Relaxed structures: I41md NbAs(001) on P63/mcm Y5Si3(10-10)

9 cells of NbAs(001) on 2 of Y5Si3(10-10), with [310] along [1-213]; the film is strained by +3.8% and −3.5% in the plane and +0.2% along its normal. The learned potential PET-MAD placed the film on the substrate, for up to three pairs of terminations. DFT then relaxed up to 6 Å on each side of the interface, with the rest of the substrate held and the rest of the film rigid, and the same atoms of each slab alone.

The interface (36 As, 36 Nb, 24 Si and 40 Y atoms), relaxed in r2SCAN+rVV10:
136
Lattice="6.3778 8.4368 0 -6.3778 8.4368 0 0 0 38.4" pbc="T T F"
Y 1.583 2.402 6.992
Y -1.589 6.036 6.994
Y 1.583 10.839 6.992
Y -1.589 14.473 6.994
Si -1.599 3.218 7.184
Si 1.592 5.213 7.189
Si -1.599 11.655 7.184
Si 1.592 13.65 7.189
Y -4.786 7.401 8.829
Y 1.592 7.401 8.829
Y -1.597 9.471 8.827
Y 4.781 9.471 8.827
Y -3.187 4.219 9.523
Y 0.001 4.215 9.525
Y 3.19 4.219 9.523
Y 0.001 12.652 9.525
Si -1.593 6.79 9.816
Si 4.784 6.79 9.816
Si -4.778 10.083 9.813
Si 1.6 10.083 9.813
Si -1.594 2.544 11.486
Si 1.594 5.892 11.487
Si -1.594 10.981 11.486
Si 1.594 14.329 11.487
Y 0 0 11.905
Y -3.189 8.437 11.905
Y 0 8.437 11.905
Y 3.189 8.437 11.905
Y 1.594 3.192 12.562
Y -1.594 5.245 12.562
Y 1.594 11.629 12.562
Y -1.594 13.682 12.562
Y -1.594 2.165 14.341
Y 1.594 6.272 14.341
Si -1.594 7.542 14.341
Si 4.783 7.542 14.341
Si -4.783 9.332 14.341
Si 1.594 9.332 14.341
Y -1.594 10.602 14.341
Y 1.594 14.709 14.341
Y -1.643 5.288 16.163
Y 1.641 11.583 16.165
Y 1.584 3.156 16.257
Y -1.606 13.717 16.253
Y 0.001 16.865 16.644
Y -3.216 8.425 16.663
Y 3.218 8.466 16.67
Si -1.641 2.624 17.125
Y 0 8.435 17.059
Si 1.673 14.248 17.128
Si 1.679 5.915 17.181
Si -1.675 10.96 17.18
Si 4.883 6.855 18.879
Si -4.866 10.008 18.881
Si -1.955 6.785 18.959
Si 1.892 10.074 18.99
Y 0.005 4.67 19.204
Y -0.017 12.259 19.183
Y -3.201 12.637 19.473
Y 3.191 12.635 19.503
Y -5.093 7.148 19.627
Y 5.114 9.724 19.629
Y 2.183 7.452 19.721
Y -2.149 9.414 19.72
Nb 4.916 7.352 21.61
Nb -4.89 9.502 21.615
Nb -2.771 6.565 21.66
Nb 0.017 8.431 21.75
Nb 2.797 10.291 21.673
Nb -0.673 3.71 21.902
Nb 0.696 13.143 21.898
Nb 2.071 5.551 21.983
Nb -2.05 11.305 21.985
As -3.177 4.211 22.607
As -0.384 6.106 22.645
As -5.299 7.119 22.584
As 2.491 7.972 22.623
As -2.462 8.881 22.62
As 5.328 9.733 22.585
As 0.406 10.753 22.654
As 1.807 3.222 22.762
As -1.783 13.635 22.761
Nb -1.776 5.138 24.638
Nb 1.061 7.025 24.63
Nb -3.888 7.965 24.623
Nb 3.914 8.89 24.624
Nb -1.037 9.829 24.631
Nb 1.803 11.717 24.641
Nb 0.324 2.318 24.668
Nb -3.176 12.646 24.714
Nb -0.299 14.536 24.667
As 0.705 4.676 25.637
As -4.225 5.626 25.624
As 3.562 6.569 25.637
As -1.415 7.49 25.62
As -6.365 8.427 25.629
As 1.44 9.363 25.62
As -3.537 10.286 25.637
As 4.251 11.229 25.624
As -0.68 12.179 25.638
Nb -1.05 1.397 27.567
Nb 1.785 3.271 27.567
Nb -3.176 4.209 27.567
Nb -0.341 6.084 27.567
Nb -5.302 7.021 27.567
Nb 2.493 7.959 27.567
Nb -2.467 8.896 27.567
Nb 0.367 10.771 27.567
Nb -1.759 13.583 27.567
As -0.694 3.74 28.56
As 2.141 5.614 28.56
As -2.82 6.552 28.56
As 4.975 7.489 28.56
As 0.015 8.427 28.56
As -4.946 9.364 28.56
As 2.849 10.302 28.56
As -2.111 11.239 28.56
As 0.723 13.114 28.56
Nb -2.11 2.808 30.563
Nb 0.724 4.683 30.563
Nb -4.236 5.62 30.563
Nb 3.559 6.557 30.563
Nb -1.402 7.495 30.563
Nb -6.362 8.432 30.563
Nb 1.433 9.37 30.563
Nb -3.528 10.307 30.563
Nb -0.693 12.182 30.563
As 0.368 2.337 31.496
As -1.758 5.149 31.496
As 1.077 7.024 31.496
As -3.884 7.961 31.496
As 3.911 8.899 31.496
As -1.049 9.836 31.496
As 1.785 11.711 31.496
As -3.175 12.649 31.496
As -0.341 14.523 31.496

The strained slab of I41md NbAs(001) alone (36 As and 36 Nb atoms), relaxed in r2SCAN+rVV10:
72
Lattice="6.3778 8.4368 0 -6.3778 8.4368 0 0 0 23.04" pbc="T T F"
Nb -0.891 3.898 6.588
Nb 1.984 5.822 6.593
Nb -2.605 6.349 6.569
Nb 0.148 8.251 6.602
Nb 2.866 10.316 6.61
Nb 5.054 7.587 6.822
Nb 0.631 13 6.802
As -5.193 6.92 7.147
Nb -2.137 11.215 7.083
Nb -4.923 9.371 7.188
As -1.859 13.662 7.196
As 1.658 3.431 7.279
As -2.338 8.728 7.359
As -1.129 1.537 7.503
As 0.442 10.616 7.477
As 2.544 8.019 7.566
As 3.133 12.613 7.578
As -0.322 6.064 7.662
Nb -0.339 14.526 9.321
Nb -3.859 7.949 9.425
Nb -3.197 12.636 9.391
Nb 0.362 2.358 9.478
Nb -1.782 5.133 9.542
Nb 1.103 7.032 9.538
Nb 3.929 8.905 9.521
Nb -1.05 9.811 9.472
Nb 1.759 11.692 9.515
As -6.353 8.407 10.448
As -0.707 12.197 10.44
As -2.119 2.802 10.493
As 0.735 4.68 10.479
As 3.586 6.531 10.45
As -1.406 7.484 10.481
As 1.434 9.363 10.493
As -3.531 10.301 10.458
As 2.107 14.058 10.456
Nb -1.05 1.394 12.408
Nb 1.785 3.269 12.408
Nb -3.176 4.207 12.408
Nb -0.341 6.081 12.408
Nb -5.302 7.019 12.408
Nb 2.493 7.956 12.408
Nb -2.467 8.894 12.408
Nb 0.368 10.769 12.408
Nb -1.758 13.581 12.408
As -0.694 3.737 13.401
As 2.141 5.612 13.401
As -2.82 6.55 13.401
As 4.975 7.487 13.401
As 0.015 8.424 13.401
As -4.946 9.362 13.401
As 2.849 10.299 13.401
As -2.111 11.237 13.401
As 0.723 13.112 13.401
Nb -2.11 2.805 15.404
Nb 0.724 4.68 15.404
Nb -4.236 5.618 15.404
Nb 3.559 6.555 15.404
Nb -1.402 7.492 15.404
Nb -6.362 8.43 15.404
Nb 1.433 9.367 15.404
Nb -3.527 10.305 15.404
Nb -0.693 12.18 15.404
As 0.368 2.335 16.337
As -1.758 5.147 16.337
As 1.077 7.022 16.337
As -3.884 7.959 16.337
As 3.911 8.897 16.337
As -1.049 9.834 16.337
As 1.786 11.709 16.337
As -3.175 12.646 16.337
As -0.34 14.521 16.337

The interface (36 As, 36 Nb, 24 Si and 40 Y atoms), relaxed in r2SCAN+rVV10:
136
Lattice="6.3778 8.4368 0 -6.3778 8.4368 0 0 0 38.4" pbc="T T F"
Si -1.586 2.404 6.928
Si 1.608 6.027 6.93
Si -1.586 10.841 6.928
Si 1.608 14.464 6.93
Y -3.19 8.442 7.338
Y -0.001 8.428 7.338
Y 3.188 8.442 7.338
Y -0.001 16.865 7.338
Y 1.579 3.237 7.769
Y -1.613 5.195 7.768
Y 1.579 11.673 7.769
Y -1.613 13.632 7.768
Y -1.597 2.166 9.729
Y 1.593 6.266 9.728
Si -1.6 7.477 9.695
Si 4.777 7.477 9.695
Si -4.787 9.392 9.696
Si 1.591 9.392 9.696
Y -1.597 10.603 9.729
Y 1.593 14.703 9.728
Y 1.59 3.198 11.482
Y -1.594 5.238 11.481
Y 1.59 11.635 11.482
Y -1.594 13.675 11.481
Y 0 0 12.137
Y -3.189 8.437 12.137
Y 0 8.437 12.137
Y 3.189 8.437 12.137
Si -1.594 2.557 12.58
Si 1.594 5.88 12.58
Si -1.594 10.993 12.58
Si 1.594 14.317 12.58
Si -1.594 6.775 14.13
Si 4.783 6.775 14.13
Si -4.783 10.099 14.13
Si 1.594 10.099 14.13
Y -3.189 4.218 14.573
Y 0 4.218 14.573
Y 3.189 4.218 14.573
Y 0 12.655 14.573
Y -4.813 7.401 15.236
Y 1.65 7.412 15.222
Y 4.788 9.455 15.227
Y -1.564 9.476 15.267
Si -1.751 3.292 16.905
Si 1.704 5.174 16.96
Y -1.636 6.463 16.956
Y -4.709 10.461 16.953
Y 1.666 10.525 16.987
Si 1.586 13.601 16.982
Y -1.571 14.745 17.036
Si -1.686 11.7 17.081
Y -0.072 4.146 18.948
Y 1.414 7.526 18.946
Y 4.716 9.373 18.88
Y -4.841 7.406 19.082
Y -3.144 4.596 19.427
Y -1.889 9.596 19.352
Y 0.146 12.399 19.397
Y 3.034 4.355 19.557
Si 1.291 1.707 19.65
Si -1.22 6.678 19.733
Si 2.099 10.258 19.758
Si -1.201 14.902 20.16
Nb -0.144 4.942 21.784
Nb 2.915 6.764 21.769
Nb 5.749 8.607 21.806
Nb 0.737 9.549 21.826
Nb 3.531 11.305 21.812
Nb 1.236 14.239 21.84
Nb -2.149 7.62 21.893
Nb -4.188 10.474 21.926
Nb -1.459 12.426 21.943
As -0.363 2.545 22.702
As 2.378 4.463 22.675
As -2.621 5.267 22.661
As 0.383 7.225 22.697
As -4.602 8.106 22.745
As -1.742 9.999 22.659
As 1.031 11.886 22.724
As 3.206 9.028 22.775
As -1.116 14.78 22.875
Nb 1.04 3.466 24.709
Nb 3.821 5.334 24.734
Nb -1.112 6.267 24.663
Nb 1.75 8.14 24.735
Nb -3.191 9.077 24.721
Nb 4.603 10.026 24.72
Nb -0.373 10.947 24.712
Nb 2.437 12.83 24.717
Nb 0.348 15.667 24.773
As 0.706 1.136 25.704
As -1.446 3.938 25.684
As 1.361 5.799 25.697
As -3.556 6.735 25.698
As 4.228 7.678 25.718
As -0.732 8.6 25.686
As 2.102 10.488 25.694
As -2.863 11.421 25.688
As -0.042 13.296 25.703
Nb -0.379 2.522 27.633
Nb 2.456 4.397 27.633
Nb -2.505 5.335 27.633
Nb 0.33 7.209 27.633
Nb -4.631 8.147 27.633
Nb 3.164 9.084 27.633
Nb -1.796 10.022 27.633
Nb 1.038 11.897 27.633
Nb -1.087 14.709 27.633
As -0.023 4.865 28.627
As 2.812 6.74 28.627
As -2.149 7.678 28.627
As 5.646 8.615 28.627
As 0.686 9.552 28.627
As -4.275 10.49 28.627
As 3.52 11.427 28.627
As -1.44 12.365 28.627
As 1.394 14.24 28.627
Nb 0.687 1.121 30.629
Nb -1.439 3.933 30.629
Nb 1.395 5.808 30.629
Nb -3.565 6.746 30.629
Nb 4.23 7.683 30.629
Nb -0.731 8.62 30.629
Nb 2.104 10.495 30.629
Nb -2.857 11.433 30.629
Nb -0.022 13.308 30.629
As 1.039 3.463 31.562
As 3.874 5.337 31.562
As -1.087 6.275 31.562
As 1.748 8.15 31.562
As -3.213 9.087 31.562
As 4.582 10.025 31.562
As -0.378 10.962 31.562
As 2.457 12.837 31.562
As 0.331 15.649 31.562

The interface (36 As, 36 Nb, 24 Si and 40 Y atoms), relaxed in r2SCAN+rVV10:
136
Lattice="6.3778 8.4368 0 -6.3778 8.4368 0 0 0 38.4" pbc="T T F"
Y -4.78 7.353 7.063
Y 1.597 7.353 7.063
Y -1.595 9.522 7.066
Y 4.783 9.522 7.066
Y -3.182 4.218 7.633
Y 0.003 4.222 7.639
Y -3.182 12.655 7.633
Y 0.003 12.659 7.639
Si -1.596 6.803 7.914
Si 4.782 6.803 7.914
Si -4.778 10.066 7.908
Si 1.6 10.066 7.908
Si -1.594 2.568 9.566
Si 1.601 5.871 9.567
Si -1.594 11.005 9.566
Si 1.601 14.307 9.567
Y -6.375 8.436 10.006
Y -3.186 8.44 10.008
Y 0.002 8.436 10.006
Y 3.192 8.44 10.008
Y 1.594 3.181 10.663
Y -1.596 5.257 10.664
Y 1.594 11.618 10.663
Y -1.596 13.694 10.664
Y -1.594 2.165 12.437
Y 1.594 6.272 12.437
Si -1.594 7.542 12.437
Si 4.783 7.542 12.437
Si -4.783 9.332 12.437
Si 1.594 9.332 12.437
Y -1.594 10.602 12.437
Y 1.594 14.709 12.437
Y 1.594 3.192 14.215
Y -1.594 5.245 14.215
Y 1.594 11.629 14.215
Y -1.594 13.682 14.215
Y 0 0 14.872
Y -3.189 8.437 14.872
Y 0 8.437 14.872
Y 3.189 8.437 14.872
Si -1.632 2.563 15.247
Si 1.705 5.908 15.346
Si 1.501 14.289 15.302
Si -1.646 11.008 15.369
Si -1.603 6.857 16.844
Si -4.776 10.107 16.799
Si 4.819 6.732 16.869
Si 1.627 10.043 16.911
Y -0.014 4.29 17.033
Y -3.193 4.283 17.188
Y -0.043 12.528 17.488
Y 3.121 4.257 17.584
Y 4.906 9.551 17.791
Y -4.784 7.328 17.87
Y -1.574 9.508 18.072
Y 1.537 7.418 18.251
Si -1.213 3.441 19.608
Y -2.049 6.372 19.618
Y -4.874 10.121 19.618
Y 2.522 10.655 19.632
Si 0.865 4.84 19.686
Y 5.187 7.095 19.683
Si 1.556 13.518 19.787
Si -1.916 11.6 20.075
Nb -2.224 9.173 21.542
Nb -0.943 1.638 21.607
Nb -4.975 7.194 21.587
Nb 2.708 8.126 21.608
Nb 0.42 11.109 21.607
Nb 2.126 3.606 21.715
Nb -2.922 4.397 21.706
Nb 0.066 6.304 21.744
Nb -1.501 13.671 21.802
As -2.503 6.782 22.534
As 5.229 7.695 22.535
As 0.236 8.723 22.497
As -4.755 9.613 22.511
As -0.432 3.942 22.638
As 2.996 10.495 22.559
As 2.463 5.863 22.689
As 0.97 13.345 22.672
As -1.899 11.386 22.76
Nb -1.149 7.722 24.546
Nb -6.128 8.659 24.529
Nb -1.899 3.031 24.568
Nb 0.968 4.903 24.609
Nb -3.957 5.842 24.572
Nb 3.842 6.782 24.608
Nb 1.638 9.601 24.556
Nb -3.355 10.518 24.61
Nb -0.455 12.414 24.642
As -3.65 8.174 25.547
As 4.149 9.132 25.545
As 0.573 2.548 25.56
As -1.512 5.381 25.552
As 1.319 7.261 25.554
As -0.833 10.048 25.571
As 2.026 11.936 25.565
As -2.938 12.868 25.586
As -0.069 14.772 25.569
Nb -0.456 3.97 27.498
Nb 2.379 5.845 27.498
Nb -2.582 6.782 27.498
Nb 5.213 7.72 27.498
Nb 0.253 8.657 27.498
Nb -4.708 9.595 27.498
Nb 3.087 10.532 27.498
Nb -1.873 11.469 27.498
Nb 0.961 13.344 27.498
As -0.809 1.626 28.492
As 2.026 3.501 28.492
As -2.935 4.438 28.492
As -0.1 6.313 28.492
As -5.061 7.25 28.492
As 2.735 8.188 28.492
As -2.226 9.125 28.492
As 0.609 11 28.492
As -1.517 13.812 28.492
Nb 0.61 2.569 30.494
Nb -1.516 5.381 30.494
Nb 1.318 7.256 30.494
Nb -3.642 8.193 30.494
Nb 4.153 9.131 30.494
Nb -0.808 10.068 30.494
Nb 2.027 11.943 30.494
Nb -2.934 12.88 30.494
Nb -0.099 14.755 30.494
As -1.873 3.035 31.428
As 0.962 4.91 31.428
As -3.998 5.848 31.428
As 3.797 6.785 31.428
As -1.164 7.723 31.428
As -6.124 8.66 31.428
As 1.671 9.597 31.428
As -3.29 10.535 31.428
As -0.455 12.41 31.428
